Relaxed structures from a DFT study of these cases:
- interstitial O in AuAl2 (Fm-3m)
- off-center O on Al's site in AuAl2 (Fm-3m)
- off-center O on Au's site in AuAl2 (Fm-3m)

They can include metastable forms and reference structures, such as a clean host or a free molecule. Learned potentials proposed many of the starting structures, and made any amorphous part.

A periodic cell (Al128Au64O), relaxed in r2SCAN:
193
Lattice="0 12.0247 12.0247 12.0247 0 12.0247 12.0247 12.0247 0" pbc="T T T"
O 1.339 1.339 0
Au 3.242 3.242 0
Au 6.015 6.015 0
Au 8.981 8.981 0
Au 11.79 11.79 0
Al 7.504 7.504 1.526
Al 1.717 1.717 1.644
Al 4.6 4.6 1.631
Al 10.437 10.437 1.57
Au 6.049 3.013 3.046
Au 3.013 6.049 3.046
Au 9.022 6.008 3.02
Au 6.008 9.022 3.02
Au 12.008 8.986 3.035
Au 8.986 12.008 3.035
Al 4.507 1.501 4.502
Al 1.501 4.507 4.502
Al 4.514 4.514 4.54
Al 7.531 4.518 4.538
Al 4.518 7.531 4.538
Al 7.514 7.514 4.518
Al 10.507 7.503 4.534
Al 7.503 10.507 4.534
Al 10.51 10.51 4.531
Al 13.529 10.53 4.492
Al 10.53 13.529 4.492
Al 13.521 13.521 4.53
Au 9.031 3.007 6.032
Au 6.018 6.018 6.035
Au 12.025 6.007 6.023
Au 3.007 9.031 6.032
Au 9.01 9.01 6.034
Au 6.007 12.025 6.023
Au 12.022 12.022 6.005
Au 15.027 15.027 6.011
Al 7.503 1.507 7.508
Al 4.507 4.507 7.52
Al 7.522 4.508 7.532
Al 10.53 4.506 7.539
Al 1.507 7.503 7.508
Al 4.508 7.522 7.532
Al 7.514 7.514 7.539
Al 10.523 7.51 7.528
Al 13.523 7.538 7.499
Al 4.506 10.53 7.539
Al 7.51 10.523 7.528
Al 10.522 10.522 7.515
Al 13.53 10.524 7.507
Al 16.526 10.528 7.506
Al 7.538 13.523 7.499
Al 10.524 13.53 7.507
Al 13.526 13.526 7.516
Al 16.531 13.525 7.511
Al 10.528 16.526 7.506
Al 13.525 16.531 7.511
Au 9.023 6.012 9.034
Au 6.012 9.023 9.034
Au 12.026 9.027 9.015
Au 9.027 12.026 9.015
Au 15.029 12.025 9.016
Au 12.025 15.029 9.016
Au 18.031 15.028 9.018
Au 15.028 18.031 9.018
Au 12.031 3.001 9.054
Au 3.001 12.031 9.054
Al 10.463 1.474 10.501
Al 7.512 4.505 10.521
Al 10.526 4.506 10.538
Al 13.562 4.581 10.517
Al 4.505 7.512 10.521
Al 7.517 7.517 10.531
Al 10.525 7.525 10.521
Al 13.533 7.53 10.509
Al 16.533 7.539 10.518
Al 1.474 10.463 10.501
Al 4.506 10.526 10.538
Al 7.525 10.525 10.521
Al 10.525 10.525 10.524
Al 13.528 10.526 10.52
Al 16.531 10.523 10.516
Al 19.52 10.513 10.523
Al 7.53 13.533 10.509
Al 10.526 13.528 10.52
Al 13.528 13.528 10.524
Al 16.529 13.526 10.521
Al 19.531 13.52 10.514
Al 4.581 13.562 10.517
Al 7.539 16.533 10.518
Al 10.523 16.531 10.516
Al 13.526 16.529 10.521
Al 16.532 16.532 10.521
Al 10.513 19.52 10.523
Al 13.52 19.531 10.514
Au 12.029 6.028 12.025
Au 9.023 9.023 12.025
Au 15.029 9.023 12.025
Au 6.028 12.029 12.025
Au 12.027 12.027 12.025
Au 18.03 12.023 12.025
Au 9.023 15.029 12.025
Au 15.032 15.032 12.025
Au 21.036 15.023 12.025
Au 12.023 18.03 12.025
Au 18.034 18.034 12.025
Au 15.023 21.036 12.025
Al 10.526 4.506 13.511
Al 13.562 4.581 13.533
Al 7.517 7.517 13.518
Al 10.525 7.525 13.528
Al 13.533 7.53 13.541
Al 16.533 7.539 13.532
Al 4.506 10.526 13.511
Al 7.525 10.525 13.528
Al 10.525 10.525 13.525
Al 13.528 10.526 13.529
Al 16.531 10.523 13.534
Al 19.52 10.513 13.527
Al 7.53 13.533 13.541
Al 10.526 13.528 13.529
Al 13.528 13.528 13.526
Al 16.529 13.526 13.529
Al 19.531 13.52 13.535
Al 22.487 13.499 13.549
Al 4.581 13.562 13.533
Al 7.539 16.533 13.532
Al 10.523 16.531 13.534
Al 13.526 16.529 13.529
Al 16.532 16.532 13.528
Al 19.537 16.53 13.529
Al 10.513 19.52 13.527
Al 13.52 19.531 13.535
Al 16.53 19.537 13.529
Al 13.499 22.487 13.549
Au 12.031 3.001 14.995
Au 9.023 6.012 15.015
Au 6.012 9.023 15.015
Au 12.026 9.027 15.034
Au 3.001 12.031 14.995
Au 9.027 12.026 15.034
Au 15.029 12.025 15.034
Au 12.025 15.029 15.034
Au 18.031 15.028 15.031
Au 15.028 18.031 15.031
Al 10.523 7.51 16.522
Al 7.51 10.523 16.522
Al 10.522 10.522 16.534
Al 13.53 10.524 16.542
Al 16.526 10.528 16.544
Al 10.524 13.53 16.542
Al 13.526 13.526 16.534
Al 16.531 13.525 16.538
Al 19.528 13.531 16.542
Al 10.528 16.526 16.544
Al 13.525 16.531 16.538
Al 16.532 16.532 16.53
Al 19.547 16.533 16.518
Al 22.555 16.53 16.511
Al 13.531 19.528 16.542
Al 16.533 19.547 16.518
Al 19.539 19.539 16.51
Al 16.53 22.555 16.511
Al 13.523 7.538 16.55
Al 7.538 13.523 16.55
Au 12.025 6.007 18.027
Au 9.01 9.01 18.015
Au 6.007 12.025 18.027
Au 12.022 12.022 18.044
Au 15.027 15.027 18.038
Au 21.056 15.031 18.017
Au 18.043 18.043 18.015
Au 15.031 21.056 18.017
Al 10.51 10.51 19.519
Al 13.521 13.521 19.519
Al 16.532 13.526 19.548
Al 13.526 16.532 19.548
Al 16.539 16.539 19.51
Al 19.555 16.542 19.511
Al 19.538 19.538 19.532
Al 22.532 19.528 19.516
Al 16.542 19.555 19.511
Al 19.528 22.532 19.516
Al 13.529 10.53 19.557
Al 10.53 13.529 19.557
Au 18.073 15.038 21.003
Au 21.047 18.032 21.03
Au 15.038 18.073 21.003
Au 18.032 21.047 21.03
Au 24.033 21.011 21.015
Au 21.011 24.033 21.015
Al 13.742 13.742 22.406
Al 16.625 16.625 22.418
Al 19.528 19.528 22.524
Al 22.462 22.462 22.48

A periodic cell (Al127Au64O), relaxed in r2SCAN:
192
Lattice="0 12.0247 12.0247 12.0247 0 12.0247 12.0247 12.0247 0" pbc="T T T"
Au 9.051 9.052 0
Al 4.572 4.609 1.405
Al 7.543 7.548 1.506
Al 10.555 10.55 1.517
O 2.224 2.73 1.868
Au 5.909 2.994 2.947
Au 8.998 6.004 3.001
Au 6.015 9.021 3.007
Au 12.005 9.001 3.015
Au 9.007 12.006 3.015
Au 11.908 15.019 3.143
Al 4.488 1.48 4.544
Al 1.5 4.524 4.543
Al 4.468 4.498 4.504
Al 7.473 4.491 4.476
Al 4.505 7.513 4.498
Al 7.5 7.503 4.511
Al 10.495 7.501 4.514
Al 7.51 10.507 4.521
Al 10.5 10.492 4.53
Al 13.503 13.482 4.549
Al 13.467 10.471 4.562
Al 10.502 13.44 4.559
Au 6.018 0.003 6.016
Au 8.986 3.004 5.984
Au 0.011 6.036 6.029
Au 5.992 5.995 6.003
Au 12.009 6.008 6.003
Au 3.009 9.017 6.005
Au 8.998 8.997 6.026
Au 15.029 9.004 6.03
Au 6.016 12.024 6.011
Au 9.044 15.024 6.007
Au 15.013 15.022 6.03
Au 11.998 11.978 6.074
Al 7.516 1.51 7.518
Al 4.5 4.505 7.525
Al 7.503 4.504 7.511
Al 10.492 4.511 7.491
Al 1.515 7.529 7.528
Al 4.504 7.51 7.514
Al 7.498 7.496 7.524
Al 10.51 7.502 7.526
Al 13.498 7.517 7.508
Al 4.522 10.508 7.504
Al 7.507 10.515 7.522
Al 16.532 10.528 7.526
Al 7.531 13.519 7.507
Al 10.513 13.521 7.547
Al 13.514 13.512 7.531
Al 16.528 13.523 7.528
Al 10.537 16.537 7.527
Al 13.521 16.538 7.531
Al 10.49 10.485 7.555
Al 13.528 10.497 7.553
Au 9.038 0.019 9.026
Au 9.011 5.999 9.026
Au 0.013 9.043 9.03
Au 6.005 9.012 9.028
Au 12.013 8.991 9.048
Au 8.999 12.016 9.045
Au 15.027 12.019 9.033
Au 12.022 15.028 9.033
Au 18.033 15.028 9.023
Au 15.028 18.039 9.028
Au 9.044 18.053 9.011
Al 13.49 4.565 10.427
Al 10.548 1.532 10.534
Al 7.508 4.505 10.526
Al 10.513 4.493 10.517
Al 4.508 7.511 10.531
Al 7.512 7.503 10.526
Al 10.524 7.48 10.547
Al 13.537 7.503 10.537
Al 16.547 7.559 10.502
Al 1.526 10.547 10.538
Al 4.489 10.512 10.523
Al 7.517 10.495 10.526
Al 10.52 10.514 10.539
Al 13.519 10.514 10.53
Al 16.545 10.526 10.522
Al 19.552 10.542 10.524
Al 4.566 13.469 10.47
Al 7.505 13.543 10.536
Al 10.513 13.525 10.532
Al 13.526 13.525 10.531
Al 16.532 13.528 10.527
Al 19.541 13.528 10.524
Al 7.555 16.548 10.505
Al 10.525 16.541 10.525
Al 13.528 16.535 10.529
Al 16.53 16.532 10.527
Al 13.525 19.545 10.528
Al 10.54 19.552 10.525
Au 12.043 0.024 12.02
Au 9.017 9.004 12.037
Au 15.036 9.023 12.023
Au 6.001 12.011 12.021
Au 12.019 12.024 12.028
Au 18.039 12.028 12.029
Au 9.016 15.037 12.03
Au 15.03 15.031 12.028
Au 21.039 15.028 12.032
Au 12.024 18.038 12.031
Au 18.035 18.033 12.033
Au 15.026 21.04 12.036
Au 12.063 5.944 12.053
Al 10.545 4.479 13.536
Al 7.517 7.505 13.533
Al 10.544 7.492 13.527
Al 13.532 7.518 13.521
Al 16.544 7.531 13.522
Al 7.501 10.528 13.538
Al 10.516 10.519 13.528
Al 13.531 10.524 13.525
Al 16.537 10.524 13.53
Al 19.541 10.523 13.524
Al 4.49 10.558 13.532
Al 7.479 13.527 13.517
Al 10.51 13.532 13.527
Al 13.527 13.53 13.531
Al 16.535 13.531 13.529
Al 19.554 13.522 13.534
Al 22.567 13.515 13.542
Al 7.497 16.529 13.52
Al 10.515 16.536 13.531
Al 13.528 16.533 13.53
Al 16.533 16.532 13.533
Al 19.546 16.534 13.533
Al 10.515 19.536 13.527
Al 16.533 19.546 13.534
Al 13.522 19.552 13.536
Al 13.52 22.578 13.544
Al 13.595 4.364 13.611
Al 3.778 13.869 13.828
Au 9.036 6.006 15.031
Au 15.03 6.006 15.002
Au 12.028 9.023 15.022
Au 9.014 12.033 15.022
Au 15.034 12.026 15.031
Au 12.019 15.034 15.03
Au 18.044 15.029 15.031
Au 15.029 18.036 15.031
Au 18.041 21.039 15.034
Au 15.019 23.91 15.151
Al 10.534 7.532 16.535
Al 13.537 7.514 16.522
Al 7.528 10.528 16.533
Al 10.52 10.526 16.525
Al 13.531 10.52 16.528
Al 16.534 10.522 16.53
Al 7.472 13.541 16.49
Al 10.508 13.533 16.524
Al 13.53 13.533 16.525
Al 16.537 13.527 16.532
Al 19.541 13.531 16.535
Al 10.505 16.529 16.523
Al 13.523 16.533 16.529
Al 16.541 16.536 16.527
Al 19.545 16.525 16.53
Al 13.525 19.529 16.536
Al 16.532 19.528 16.533
Al 19.559 19.54 16.534
Al 22.526 16.59 16.588
Al 16.581 22.488 16.591
Au 9.027 9.03 18.035
Au 12.023 12.03 18.019
Au 15.035 15.035 18.028
Au 18.054 18.039 18.026
Al 10.531 10.535 19.536
Al 13.523 10.522 19.52
Al 10.508 13.531 19.511
Al 13.527 13.53 19.527
Al 16.544 13.54 19.53
Al 13.534 16.545 19.517
Al 16.542 16.538 19.51
Al 19.572 16.549 19.524
Al 19.555 19.546 19.534
Al 16.573 19.556 19.528
Al 22.56 19.566 19.542
Al 19.561 22.565 19.539
Au 15.037 12.014 21.005
Au 12.009 15.039 21
Au 18.071 15.041 21.014
Au 15.043 18.079 20.999
Au 18.06 21.069 21.032
Al 16.66 16.669 22.424
Al 13.532 13.528 22.508
Al 19.586 19.587 22.519
Al 22.56 22.565 22.541
Au 15.178 15.166 23.695
Au 18.104 18.108 24.014

A periodic cell (Al127Au64O), relaxed in r2SCAN:
192
Lattice="0 12.0247 12.0247 12.0247 0 12.0247 12.0247 12.0247 0" pbc="T T T"
Al 4.473 4.49 1.499
Al 7.526 7.517 1.498
Al 10.553 10.545 1.494
Au 3.019 6 3.009
Au 6.027 9.017 2.994
Au 15.007 12.043 3.011
Au 9.088 12.064 2.977
Au 11.889 15.179 3.361
Al 4.484 1.526 4.492
Al 4.519 4.489 4.508
Al 7.52 4.508 4.5
Al 4.535 7.517 4.505
Al 7.527 7.512 4.505
Al 10.526 7.508 4.505
Al 7.551 10.525 4.484
Al 10.538 10.513 4.514
Al 13.499 10.548 4.497
Al 13.527 13.532 4.547
Al 1.561 4.566 4.562
Al 10.466 13.49 4.604
Au 5.988 0.013 6.001
Au 6.019 6.005 6.002
Au 3.015 8.999 5.986
Au 9.032 9.011 6.005
Au 15.012 9.038 6.005
Au 6.04 12.013 5.983
Au 12.017 12.009 6.056
Au 15.042 15.037 6.051
Al 7.502 1.515 7.503
Al 4.523 4.522 7.527
Al 7.521 4.505 7.517
Al 10.526 4.5 7.506
Al 1.512 7.531 7.524
Al 4.516 7.507 7.509
Al 7.535 7.498 7.507
Al 10.527 7.503 7.519
Al 13.521 7.516 7.513
Al 4.546 10.49 7.476
Al 7.528 10.511 7.505
Al 10.52 10.492 7.54
Al 13.525 10.509 7.544
Al 16.521 10.531 7.52
Al 7.513 13.499 7.523
Al 10.511 13.534 7.538
Al 13.526 13.527 7.529
Al 16.534 13.523 7.535
Al 10.517 16.542 7.546
Al 13.516 16.544 7.526
Au 8.995 0.011 9.002
Au 6.014 3.009 9.026
Au 3.008 6.016 9.02
Au 9.036 5.993 9.028
Au 15.027 6.018 9.015
Au 6.034 8.998 9.004
Au 12.027 8.986 9.046
Au 18.025 9.027 9.021
Au 3.053 11.998 8.957
Au 9.023 12.009 9.027
Au 15.025 12.023 9.037
Au 6.026 15.029 9.002
Au 12.021 15.035 9.028
Al 10.508 1.5 10.488
Al 7.519 4.505 10.533
Al 10.533 4.469 10.527
Al 13.55 4.488 10.487
Al 4.524 7.51 10.509
Al 7.528 7.5 10.519
Al 16.528 7.528 10.523
Al 1.591 10.501 10.472
Al 4.539 10.499 10.5
Al 7.529 10.495 10.517
Al 10.527 10.506 10.533
Al 13.522 10.508 10.531
Al 16.53 10.52 10.53
Al 19.523 10.534 10.521
Al 4.559 13.466 10.469
Al 7.527 13.525 10.52
Al 10.523 13.523 10.527
Al 13.523 13.53 10.531
Al 16.536 13.531 10.528
Al 19.542 13.538 10.534
Al 7.527 16.532 10.523
Al 10.519 16.541 10.529
Al 13.529 16.537 10.524
Al 16.534 16.534 10.526
Al 10.53 19.545 10.526
Al 13.525 19.54 10.52
Al 10.54 7.474 10.554
Al 13.514 7.472 10.565
Au 3.145 15.019 11.904
Au 6.01 6.015 12.024
Au 3.025 9.007 12.015
Au 9.027 8.998 12.029
Au 15.023 9.014 12.033
Au 21.05 9.036 12.025
Au 6.03 12.005 12.016
Au 12.022 12.019 12.026
Au 18.033 12.028 12.033
Au 9.02 15.029 12.025
Au 15.029 15.034 12.025
Au 12.026 18.043 12.025
Au 12.037 5.91 12.084
Au 21.05 15.03 12.053
O 12.304 2.229 13.164
Al 13.19 3.783 13.23
Al 22.696 13.595 13.442
Al 7.483 7.543 13.525
Al 10.526 7.497 13.535
Al 13.528 7.479 13.538
Al 16.528 7.501 13.518
Al 7.519 10.515 13.529
Al 10.519 10.515 13.524
Al 13.524 10.511 13.529
Al 16.537 10.516 13.528
Al 19.564 10.544 13.528
Al 4.481 10.555 13.514
Al 4.478 13.52 13.512
Al 7.504 13.522 13.519
Al 10.523 13.528 13.526
Al 13.526 13.527 13.525
Al 16.532 13.531 13.53
Al 19.539 13.532 13.535
Al 7.509 16.533 13.522
Al 10.524 16.533 13.523
Al 13.525 16.535 13.526
Al 16.531 16.537 13.526
Al 19.525 16.544 13.534
Al 10.522 19.546 13.522
Al 16.533 19.541 13.532
Al 13.533 19.554 13.522
Al 13.541 22.567 13.513
Al 10.422 4.573 13.626
Au 12.019 9.016 15.026
Au 5.979 9.051 15.031
Au 9.018 12.024 15.024
Au 15.032 12.019 15.027
Au 6.016 15.026 15.02
Au 12.025 15.03 15.028
Au 18.033 15.036 15.032
Au 9.023 18.034 15.023
Au 15.028 18.039 15.027
Au 12.028 21.039 15.024
Au 20.972 18.104 15.067
Al 13.513 7.505 16.519
Al 7.504 10.54 16.53
Al 10.515 10.525 16.53
Al 13.531 10.513 16.524
Al 16.542 10.52 16.517
Al 7.511 13.525 16.528
Al 10.521 13.528 16.527
Al 13.53 13.526 16.525
Al 16.542 13.519 16.525
Al 19.553 13.537 16.519
Al 10.524 16.53 16.529
Al 13.528 16.532 16.528
Al 16.529 16.545 16.534
Al 13.527 19.541 16.532
Al 16.514 19.552 16.532
Al 16.515 22.56 16.539
Al 10.507 7.555 16.551
Al 19.497 16.547 16.554
Al 19.493 19.586 16.562
Al 22.412 16.66 16.657
Au 9.002 9.044 18.045
Au 12.027 12.022 18.023
Au 9.016 15.028 18.028
Au 15.037 15.027 18.023
Au 12.028 18.033 18.033
Au 18.011 18.06 18.048
Au 21.001 15.043 18.081
Au 24.039 18.071 18.067
Al 10.519 10.537 19.529
Al 13.535 10.513 19.509
Al 10.518 13.521 19.525
Al 13.543 13.514 19.525
Al 16.559 13.528 19.502
Al 13.533 16.528 19.527
Al 16.527 16.532 19.529
Al 16.516 19.561 19.542
Al 19.534 19.554 19.547
Al 19.515 22.56 19.538
Al 19.524 16.573 19.553
Al 22.531 19.572 19.557
Au 12.031 9.044 21.048
Au 12.034 15.013 21.026
Au 21.041 18.054 21.055
Al 13.573 13.503 22.507
Al 16.592 16.581 22.489
Al 19.54 19.559 22.546
Al 22.49 22.525 22.492
Au 12.036 11.907 23.912
Au 18.041 18.041 24.046

A periodic cell (Al128Au63O), relaxed in r2SCAN:
192
Lattice="0 12.0247 12.0247 12.0247 0 12.0247 12.0247 12.0247 0" pbc="T T T"
Au 3.062 3.062 0.009
Al 10.59 10.505 1.42
Al 4.54 4.555 1.521
Al 7.534 7.54 1.504
Al 1.625 1.702 1.625
Au 6.011 3.008 3.008
Au 3.025 6.049 3.025
Au 9.017 6.014 3.008
Au 6.038 9.051 3.012
Au 0.009 3.062 3.062
Al 4.487 1.491 4.487
Al 4.513 4.515 4.513
Al 7.512 4.516 4.51
Al 1.521 4.555 4.54
Al 7.521 7.527 4.512
Al 10.521 7.512 4.514
Al 4.522 7.555 4.522
Al 10.538 10.518 4.502
Al 13.524 10.512 4.512
Al 7.562 10.566 4.482
Al 10.547 13.548 4.493
Al 13.521 13.53 4.528
Au 3.008 3.008 6.011
Au 9.009 3.01 6.005
Au 6.015 6.023 6.015
Au 9.023 9.034 6.008
Au 3.012 9.051 6.038
Au 6.018 12.036 6.018
Au 12.026 12.022 6.006
Au 9.02 15.025 6.011
Al 7.499 1.501 7.499
Al 4.51 4.516 7.512
Al 7.518 4.514 7.518
Al 10.527 4.493 7.528
Al 1.504 7.54 7.534
Al 4.512 7.527 7.521
Al 7.517 7.53 7.517
Al 10.52 7.518 7.513
Al 13.523 7.511 7.516
Al 7.516 10.525 7.516
Al 10.525 10.525 7.516
Al 13.529 10.516 7.513
Al 16.523 10.518 7.506
Al 7.519 13.527 7.519
Al 10.523 13.523 7.512
Al 13.53 13.528 7.515
Al 16.528 13.524 7.509
Al 10.526 16.533 7.515
Al 13.527 16.537 7.519
Al 4.482 10.566 7.562
Au 6.005 3.01 9.009
Au 3.008 6.014 9.017
Au 9.02 6.015 9.02
Au 15.024 6.007 9.017
Au 6.008 9.034 9.023
Au 12.025 9.018 9.018
Au 9.022 12.024 9.022
Au 15.029 12.022 9.016
Au 6.011 15.025 9.02
Au 12.025 15.027 9.017
Au 12.017 2.959 9.063
Al 10.364 1.534 10.364
Al 7.528 4.493 10.527
Al 10.531 4.531 10.531
Al 13.536 4.495 10.53
Al 4.514 7.512 10.521
Al 7.513 7.518 10.52
Al 10.523 7.521 10.523
Al 13.529 7.514 10.522
Al 16.53 7.516 10.522
Al 4.502 10.518 10.538
Al 7.516 10.525 10.525
Al 10.524 10.52 10.524
Al 13.527 10.52 10.522
Al 16.534 10.516 10.515
Al 19.526 10.501 10.505
Al 4.493 13.548 10.547
Al 7.512 13.523 10.523
Al 10.523 13.528 10.523
Al 13.525 13.524 10.522
Al 16.53 13.526 10.516
Al 19.499 13.525 10.511
Al 7.515 16.533 10.526
Al 10.516 16.526 10.516
Al 13.529 16.529 10.519
Al 16.535 16.532 10.519
Al 10.514 19.531 10.514
Al 13.519 19.526 10.514
Al 1.42 10.505 10.59
Au 9.063 2.959 12.017
Au 12.028 6.014 12.028
Au 18.06 6.042 12.027
Au 9.018 9.018 12.025
Au 15.032 9.022 12.025
Au 6.006 12.022 12.026
Au 12.026 12.024 12.026
Au 18.041 12.017 12.019
Au 9.017 15.027 12.025
Au 15.034 15.027 12.021
Au 12.019 18.026 12.019
Au 18.043 18.027 12.023
Au 15.019 21.025 12.022
O 12.407 1.246 12.407
Al 22.818 13.527 13.32
Al 10.53 4.495 13.536
Al 13.546 4.565 13.546
Al 7.516 7.511 13.523
Al 10.522 7.514 13.529
Al 13.533 7.527 13.533
Al 16.553 7.544 13.535
Al 4.512 10.512 13.524
Al 7.513 10.516 13.529
Al 10.522 10.52 13.527
Al 13.529 10.523 13.529
Al 16.54 10.526 13.529
Al 19.565 10.535 13.517
Al 4.528 13.53 13.521
Al 7.515 13.528 13.53
Al 10.522 13.524 13.525
Al 13.527 13.527 13.527
Al 16.538 13.521 13.525
Al 19.553 13.522 13.514
Al 7.519 16.537 13.527
Al 10.519 16.529 13.529
Al 13.526 16.52 13.526
Al 16.545 16.52 13.527
Al 19.564 16.508 13.509
Al 10.514 19.526 13.519
Al 13.532 19.497 13.532
Al 16.532 19.527 13.529
Al 13.524 22.472 13.524
Au 21.172 12.053 14.928
Au 9.017 6.007 15.024
Au 12.025 9.022 15.032
Au 9.016 12.022 15.029
Au 15.032 12.024 15.032
Au 12.021 15.027 15.034
Au 18.047 15.012 15.025
Au 15.036 18.011 15.036
Au 12.022 21.025 15.019
Au 18.032 21.035 15.027
Au 14.979 24.04 14.979
Al 10.522 7.516 16.53
Al 7.506 10.518 16.523
Al 10.515 10.516 16.534
Al 13.529 10.526 16.54
Al 16.541 10.535 16.541
Al 7.509 13.524 16.528
Al 10.516 13.526 16.53
Al 13.525 13.521 16.538
Al 16.538 13.525 16.538
Al 19.588 13.507 16.497
Al 10.519 16.532 16.535
Al 13.527 16.52 16.545
Al 16.536 16.51 16.536
Al 19.541 16.522 16.525
Al 13.529 19.527 16.532
Al 16.529 19.532 16.529
Al 19.529 19.527 16.526
Al 16.51 22.549 16.51
Al 13.535 7.544 16.553
Al 22.54 16.562 16.56
Au 12.019 12.017 18.041
Au 15.025 15.012 18.047
Au 12.023 18.027 18.043
Au 18.032 18.02 18.032
Au 15.027 21.035 18.032
Au 21.03 21.031 18.02
Au 18.021 24.046 18.021
Au 12.027 6.042 18.06
Al 10.505 10.501 19.526
Al 10.511 13.525 19.499
Al 16.525 16.522 19.541
Al 19.538 16.526 19.538
Al 16.526 19.527 19.529
Al 19.532 19.53 19.532
Al 22.531 19.552 19.549
Al 19.514 22.521 19.514
Al 13.517 10.535 19.565
Al 13.514 13.522 19.553
Al 16.497 13.507 19.588
Al 13.509 16.508 19.564
Au 21.037 18.028 21.037
Au 18.02 21.031 21.03
Au 21.009 24.012 21.009
Au 24.028 21.055 21.06
Au 14.928 12.053 21.172
Al 16.56 16.562 22.54
Al 19.549 19.552 22.531
Al 22.612 22.637 22.612
Al 13.32 13.527 22.818
Au 21.06 21.055 24.028
